Relaxed structures from a DFT study of W substituting for Cu at the (101)[010] symmetric tilt grain boundary in θ-CuAl2

They can include metastable forms and reference structures, such as a clean host or a free molecule. Learned potentials proposed many of the starting structures, and made any amorphous part.

A slab (Al112Cu55W), relaxed in r2SCAN with the first 28 atoms held:
168
Lattice="9.0021 -3.8423 0 6.0014 7.6847 0 0 0 38.04" pbc="T T F"
Cu 5.957 0.001 16.125
Cu 11.958 0.001 16.125
Cu 8.958 3.843 16.125
Cu 14.96 3.843 16.125
Al 8.061 -1.443 16.526
Al 5.061 2.399 16.526
Al 11.062 2.399 16.526
Al 8.061 6.241 16.526
Cu 6.03 -1.553 18.077
Al 4.078 0.04 18.078
Al 10.079 0.041 18.078
Al 1.004 0.894 18.084
Al 7.005 0.895 18.084
Cu 3.03 2.289 18.077
Cu 9.031 2.29 18.077
Al 7.079 3.883 18.078
Al 13.08 3.883 18.078
Al 4.005 4.737 18.084
Al 10.006 4.737 18.084
Cu 6.03 6.132 18.077
Al 8.042 -1.456 19.645
Al 5.041 2.386 19.645
Al 11.043 2.386 19.645
Al 8.042 6.228 19.645
Cu 5.951 -0.002 20.035
Cu 11.953 -0.001 20.035
Cu 8.952 3.841 20.035
Cu 14.954 3.84 20.035
Al 10.837 2.532 6.104
Al 6.625 -2.556 6.428
Al 7.236 5.854 6.418
Al 4.222 1.969 6.519
Cu 8.779 3.921 6.526
Cu 5.713 -0.04 6.659
Cu 9.037 -3.443 6.757
Al 13.375 2.441 6.772
Cu 11.864 0.4 6.927
Al 3.897 -1.616 7.021
Al 6.841 2.284 7.098
Al 9.915 -1.129 7.413
W 9.235 1.898 8.117
Al 2.052 0.102 8.236
Al 7.605 -0.071 8.325
Al 5.003 3.933 8.294
Al 11.063 3.77 8.399
Cu 6.074 6.2 8.634
Cu 5.835 -1.608 8.67
Cu 3.04 2.333 8.668
Al 8.057 4.431 8.836
Al 7.959 -3.008 8.962
Al 4.945 0.733 8.985
Al 11.229 0.708 9.331
Al 7.072 2.188 10.033
Al 9.985 -1.71 10.244
Al 9.878 5.998 10.181
Al 13.134 2.324 10.251
Cu 8.967 0.615 10.471
Cu 2.998 0.687 10.527
Cu 6.075 4.558 10.481
Cu 11.979 4.545 10.572
Al 9.914 2.942 10.661
Al 6.9 -0.838 10.916
Al 4.003 3.058 10.874
Al 6.977 6.905 10.874
Al 8.106 4.491 11.99
Al 8.019 -3.171 12.072
Al 5.026 0.682 12.053
Al 11.02 0.661 12.104
Cu 6.034 3.022 12.333
Cu 2.999 -0.84 12.406
Cu 8.989 -0.82 12.39
Cu 11.947 3.007 12.396
Al 2.045 1.502 12.746
Al 8.042 1.519 12.683
Al 5.059 5.374 12.72
Al 11.04 5.368 12.748
Al 6.954 -0.806 13.927
Al 3.963 3.023 13.905
Al 9.941 3.004 13.922
Al 6.949 6.864 13.912
Cu 8.984 -2.314 14.269
Cu 5.995 1.544 14.252
Cu 12.001 1.519 14.27
Cu 8.989 5.351 14.264
Al 3.957 0.019 14.582
Al 9.942 0.018 14.608
Al 12.955 3.85 14.591
Al 6.961 3.86 14.559
Al 2.087 1.527 15.722
Al 8.079 1.54 15.716
Al 5.096 5.366 15.719
Al 11.089 5.368 15.718
Al 8.079 1.535 20.449
Al 5.078 5.378 20.449
Al 11.082 5.375 20.448
Al 2.076 1.537 20.452
Al 3.946 0.029 21.573
Al 9.946 0.031 21.575
Al 6.946 3.873 21.572
Al 12.946 3.872 21.577
Cu 8.982 -2.308 21.893
Cu 5.981 1.535 21.893
Cu 11.983 1.535 21.894
Cu 8.982 5.377 21.892
Al 6.943 -0.811 22.248
Al 3.941 3.032 22.248
Al 9.943 3.03 22.247
Al 6.942 6.873 22.249
Al 2.032 1.533 23.432
Al 8.036 1.535 23.433
Al 5.034 5.378 23.433
Al 11.038 5.376 23.433
Cu 2.988 -0.813 23.773
Cu 8.989 -0.813 23.775
Cu 5.987 3.031 23.772
Cu 11.988 3.03 23.776
Al 8.035 -3.155 24.121
Al 5.034 0.688 24.121
Al 11.035 0.689 24.122
Al 8.034 4.531 24.121
Al 6.95 -0.808 25.309
Al 3.947 3.037 25.309
Al 9.949 3.036 25.309
Al 6.949 6.878 25.309
Cu 2.986 0.692 25.636
Cu 8.987 0.692 25.637
Cu 5.986 4.534 25.637
Cu 11.989 4.535 25.638
Al 3.951 -1.652 25.985
Al 9.951 -1.652 25.986
Al 6.952 2.191 25.986
Al 12.952 2.191 25.986
Al 8.038 -3.145 27.166
Al 5.038 0.698 27.165
Al 11.039 0.698 27.166
Al 8.038 4.539 27.165
Cu 6.001 -1.653 27.505
Cu 3 2.189 27.505
Cu 9.002 2.189 27.506
Cu 6.001 6.031 27.505
Al 2.032 -0.153 27.847
Al 8.033 -0.153 27.846
Al 5.033 3.689 27.847
Al 11.034 3.69 27.849
Al 3.973 -1.652 29.031
Al 9.974 -1.653 29.03
Al 6.974 2.19 29.03
Al 12.974 2.189 29.031
Cu 5.989 -0.124 29.37
Cu 2.987 3.719 29.371
Cu 8.989 3.72 29.37
Cu 5.988 7.561 29.37
Al 6.97 -2.429 29.73
Al 3.971 1.414 29.729
Al 9.972 1.415 29.73
Al 6.971 5.256 29.73
Al 1.993 -0.079 30.881
Al 7.993 -0.079 30.883
Al 4.993 3.764 30.882
Al 10.993 3.764 30.885
Cu 9.016 -2.377 31.265
Cu 6.015 1.465 31.265
Cu 12.016 1.465 31.265
Cu 9.016 5.308 31.266
Al 4.672 -0.603 31.531
Al 10.671 -0.601 31.53
Al 7.672 3.241 31.531
Al 13.672 3.241 31.53

A slab (Al112Cu55W), relaxed in r2SCAN with the first 28 atoms held:
168
Lattice="9.0021 -3.8423 0 6.0014 7.6847 0 0 0 38.04" pbc="T T F"
Cu 5.957 0.001 16.125
Cu 11.958 0.001 16.125
Cu 8.958 3.843 16.125
Cu 14.96 3.843 16.125
Al 8.061 -1.443 16.526
Al 5.061 2.399 16.526
Al 11.062 2.399 16.526
Al 8.061 6.241 16.526
Cu 6.03 -1.553 18.077
Al 4.078 0.04 18.078
Al 10.079 0.041 18.078
Al 1.004 0.894 18.084
Al 7.005 0.895 18.084
Cu 3.03 2.289 18.077
Cu 9.031 2.29 18.077
Al 7.079 3.883 18.078
Al 13.08 3.883 18.078
Al 4.005 4.737 18.084
Al 10.006 4.737 18.084
Cu 6.03 6.132 18.077
Al 8.042 -1.456 19.645
Al 5.041 2.386 19.645
Al 11.043 2.386 19.645
Al 8.042 6.228 19.645
Cu 5.951 -0.002 20.035
Cu 11.953 -0.001 20.035
Cu 8.952 3.841 20.035
Cu 14.954 3.84 20.035
Al 10.512 1.521 6.441
Al 7.307 5.756 6.404
Al 6.883 -2.531 6.491
Al 4.183 1.441 6.517
Cu 3.258 3.751 6.601
Cu 8.838 3.859 6.619
Cu 5.948 -0.221 6.709
Cu 9.046 -3.697 6.762
Al 10.346 -1.619 6.826
Al 3.998 -1.648 7.026
Al 13.159 2.328 6.968
Al 6.769 2.083 7.106
Al 8.037 -0.375 8.204
Al 2.107 -0.093 8.311
Al 11.086 3.663 8.27
Al 4.999 3.802 8.329
W 8.982 2.09 8.37
Cu 6.052 6.105 8.618
Cu 5.943 -1.687 8.693
Cu 3.053 2.209 8.675
Al 8.012 -3.15 9.042
Al 5.019 0.615 9.041
Al 11.119 0.634 9
Al 8.026 4.518 8.959
Al 6.974 2.182 10.128
Al 9.986 -1.697 10.173
Al 12.994 2.193 10.184
Al 9.927 5.997 10.205
Cu 8.989 0.619 10.47
Cu 6.006 4.559 10.517
Cu 2.999 0.669 10.554
Cu 11.99 4.499 10.56
Al 9.924 3.006 10.714
Al 6.946 -0.863 10.872
Al 3.961 3.039 10.86
Al 6.964 6.883 10.86
Al 5.054 0.675 12.044
Al 8.069 4.513 12.028
Al 8.023 -3.186 12.063
Al 11.023 0.658 12.052
Cu 3 -0.82 12.424
Cu 8.99 -0.821 12.383
Cu 6.013 3.019 12.36
Cu 11.944 2.99 12.388
Al 2.031 1.518 12.734
Al 8.033 1.505 12.706
Al 5.029 5.375 12.712
Al 11.041 5.357 12.735
Al 6.947 -0.813 13.92
Al 3.952 3.022 13.906
Al 9.934 3.007 13.906
Al 6.942 6.861 13.915
Cu 8.978 -2.315 14.262
Cu 5.984 1.538 14.265
Cu 11.99 1.517 14.269
Cu 8.989 5.36 14.269
Al 3.95 0.026 14.598
Al 9.949 0.013 14.59
Al 12.95 3.846 14.584
Al 6.952 3.863 14.575
Al 2.076 1.534 15.721
Al 8.083 1.533 15.711
Al 5.089 5.37 15.714
Al 11.093 5.368 15.718
Al 2.077 1.535 20.448
Al 8.079 1.535 20.449
Al 5.079 5.377 20.447
Al 11.081 5.376 20.448
Al 3.947 0.031 21.574
Al 9.949 0.031 21.576
Al 6.947 3.874 21.574
Al 12.948 3.873 21.575
Cu 8.984 -2.307 21.894
Cu 5.984 1.535 21.893
Cu 11.986 1.536 21.893
Cu 8.985 5.378 21.894
Al 6.944 -0.81 22.25
Al 3.944 3.033 22.248
Al 9.946 3.033 22.248
Al 6.944 6.874 22.249
Al 2.036 1.535 23.433
Al 8.038 1.535 23.433
Al 5.038 5.378 23.434
Al 11.039 5.377 23.433
Cu 2.99 -0.811 23.774
Cu 8.991 -0.811 23.776
Cu 5.991 3.032 23.773
Cu 11.992 3.031 23.775
Al 8.038 -3.154 24.121
Al 5.038 0.689 24.12
Al 11.039 0.689 24.121
Al 8.039 4.531 24.122
Al 6.953 -0.805 25.31
Al 3.952 3.038 25.309
Al 9.954 3.037 25.31
Al 6.952 6.879 25.31
Cu 2.991 0.694 25.637
Cu 8.992 0.693 25.638
Cu 5.992 4.535 25.638
Cu 11.993 4.536 25.638
Al 3.956 -1.649 25.986
Al 9.957 -1.65 25.987
Al 6.956 2.192 25.986
Al 12.958 2.192 25.986
Al 8.043 -3.144 27.166
Al 5.043 0.699 27.166
Al 11.045 0.7 27.167
Al 8.044 4.541 27.165
Cu 6.006 -1.652 27.506
Cu 3.005 2.19 27.506
Cu 9.006 2.191 27.507
Cu 6.005 6.033 27.506
Al 2.037 -0.152 27.847
Al 8.038 -0.151 27.848
Al 5.038 3.691 27.848
Al 11.038 3.691 27.848
Al 3.977 -1.65 29.032
Al 9.978 -1.652 29.03
Al 6.979 2.191 29.032
Al 12.979 2.191 29.03
Cu 5.994 -0.122 29.371
Cu 2.993 3.72 29.372
Cu 8.994 3.722 29.371
Cu 5.994 7.562 29.372
Al 6.975 -2.427 29.731
Al 3.976 1.416 29.731
Al 9.977 1.416 29.731
Al 6.976 5.258 29.731
Al 1.998 -0.077 30.883
Al 7.999 -0.078 30.883
Al 4.998 3.765 30.884
Al 10.999 3.765 30.884
Cu 9.021 -2.376 31.265
Cu 6.021 1.467 31.266
Cu 12.021 1.466 31.266
Cu 9.021 5.31 31.266
Al 4.676 -0.599 31.532
Al 10.677 -0.602 31.53
Al 7.676 3.243 31.531
Al 13.677 3.241 31.53

A slab (Al112Cu55W), relaxed in r2SCAN with the first 28 atoms held:
168
Lattice="9.0021 -3.8423 0 6.0014 7.6847 0 0 0 38.04" pbc="T T F"
Cu 5.957 0.001 16.125
Cu 11.958 0.001 16.125
Cu 8.958 3.843 16.125
Cu 14.96 3.843 16.125
Al 8.061 -1.443 16.526
Al 5.061 2.399 16.526
Al 11.062 2.399 16.526
Al 8.061 6.241 16.526
Cu 6.03 -1.553 18.077
Al 4.078 0.04 18.078
Al 10.079 0.041 18.078
Al 1.004 0.894 18.084
Al 7.005 0.895 18.084
Cu 3.03 2.289 18.077
Cu 9.031 2.29 18.077
Al 7.079 3.883 18.078
Al 13.08 3.883 18.078
Al 4.005 4.737 18.084
Al 10.006 4.737 18.084
Cu 6.03 6.132 18.077
Al 8.042 -1.456 19.645
Al 5.041 2.386 19.645
Al 11.043 2.386 19.645
Al 8.042 6.228 19.645
Cu 5.951 -0.002 20.035
Cu 11.953 -0.001 20.035
Cu 8.952 3.841 20.035
Cu 14.954 3.84 20.035
Al 7.31 -2.098 6.501
Al 4.308 1.745 6.498
Al 10.313 1.746 6.499
Al 7.308 5.586 6.498
Cu 5.964 -0.025 6.764
Cu 11.967 -0.025 6.761
Cu 8.966 3.818 6.763
Cu 14.968 3.817 6.761
Al 3.985 -1.569 7.149
Al 9.989 -1.566 7.144
Al 6.987 2.275 7.147
Al 12.991 2.276 7.143
Al 2.004 -0.077 8.304
Al 8.007 -0.078 8.305
Al 5.005 3.765 8.304
Al 11.009 3.763 8.305
Cu 5.993 -1.619 8.655
Cu 2.991 2.224 8.654
Cu 8.994 2.223 8.654
Cu 5.993 6.066 8.655
Al 8.012 -3.144 9.008
Al 5.01 0.701 9.007
Al 11.012 0.7 9.007
Al 8.011 4.542 9.007
Al 3.951 -1.643 10.18
Al 9.953 -1.642 10.18
Al 6.952 2.199 10.18
Al 12.953 2.199 10.18
Cu 2.975 0.692 10.529
Cu 8.977 0.692 10.53
Cu 5.976 4.534 10.529
Cu 11.978 4.534 10.531
Al 6.941 -0.802 10.856
Al 3.941 3.04 10.854
Al 9.943 3.04 10.855
Al 6.94 6.883 10.855
Al 8.024 -3.154 12.046
Al 5.022 0.688 12.045
Al 11.026 0.687 12.044
Al 8.024 4.529 12.044
Cu 2.979 -0.811 12.396
Cu 8.982 -0.811 12.397
Cu 5.981 3.031 12.396
Cu 11.982 3.031 12.398
Al 2.023 1.539 12.722
Al 8.023 1.538 12.722
Al 5.023 5.38 12.721
Al 11.024 5.381 12.722
Al 6.939 -0.814 13.911
Al 3.938 3.028 13.91
Al 9.939 3.028 13.91
Al 6.938 6.871 13.909
Cu 8.981 -2.31 14.27
Cu 5.979 1.533 14.269
Cu 11.982 1.533 14.27
Cu 8.98 5.375 14.269
Al 3.947 0.021 14.591
Al 9.949 0.021 14.592
Al 6.948 3.863 14.592
Al 12.949 3.863 14.593
Al 2.082 1.532 15.719
Al 8.081 1.534 15.718
Al 5.083 5.375 15.72
Al 11.082 5.376 15.719
Al 8.08 1.535 20.45
Al 5.079 5.376 20.449
Al 11.083 5.376 20.448
Al 2.079 1.534 20.451
Al 3.947 0.03 21.579
Al 9.947 0.027 21.567
Al 6.946 3.872 21.577
Al 12.947 3.869 21.573
Cu 8.981 -2.308 21.893
Cu 5.982 1.533 21.893
Cu 11.983 1.532 21.895
Cu 8.984 5.378 21.89
Al 3.946 3.034 22.245
Al 6.945 6.877 22.247
Al 6.944 -0.81 22.252
Al 9.944 3.031 22.251
Al 2.038 1.536 23.429
Al 8.031 1.533 23.437
Al 5.036 5.379 23.433
Al 11.035 5.378 23.436
Cu 2.983 -0.813 23.77
Cu 8.996 -0.811 23.768
Cu 5.985 3.033 23.773
Cu 11.989 3.028 23.77
Al 8.033 -3.154 24.118
Al 5.025 0.691 24.118
Al 11.043 0.68 24.12
Al 8.023 4.533 24.111
Al 6.948 -0.799 25.289
Al 3.94 3.018 25.32
Al 9.948 3.043 25.297
Al 6.945 6.865 25.301
Cu 2.979 0.688 25.636
Cu 8.995 0.689 25.635
Cu 5.98 4.531 25.645
Cu 11.988 4.531 25.634
Al 9.943 -1.66 25.988
Al 3.955 -1.648 25.99
Al 6.955 2.189 25.985
Al 12.946 2.176 25.98
Al 8.035 -3.184 27.147
Al 5.026 0.714 27.145
Al 11.034 0.668 27.176
Al 8.049 4.534 27.154
Cu 6.028 -1.646 27.494
Cu 2.944 2.157 27.533
Cu 9.022 2.198 27.492
Cu 6.009 6.016 27.52
Al 2.033 -0.183 27.835
Al 8.066 -0.155 27.842
Al 5.018 3.66 27.843
Al 11.071 3.701 27.863
Al 3.983 -1.64 29.029
Al 12.949 2.144 28.988
Al 6.991 2.195 29.016
Al 9.919 -1.699 29.161
Cu 5.989 -0.086 29.312
Cu 2.975 3.672 29.375
Cu 9.031 3.716 29.359
Cu 5.991 7.508 29.393
Al 6.997 -2.425 29.692
Al 3.962 1.358 29.725
Al 9.937 1.384 29.729
Al 7.036 5.227 29.734
Al 11.081 3.721 30.942
Al 4.999 3.758 30.892
Al 7.921 -0.105 31
Al 1.993 -0.117 31.089
Cu 11.972 1.395 31.226
Cu 5.999 1.477 31.251
Cu 9.098 5.266 31.278
W 8.888 -2.494 31.479
Al 4.853 -0.731 31.499
Al 7.766 3.16 31.526
Al 10.705 -0.701 31.598
Al 13.922 2.782 31.575
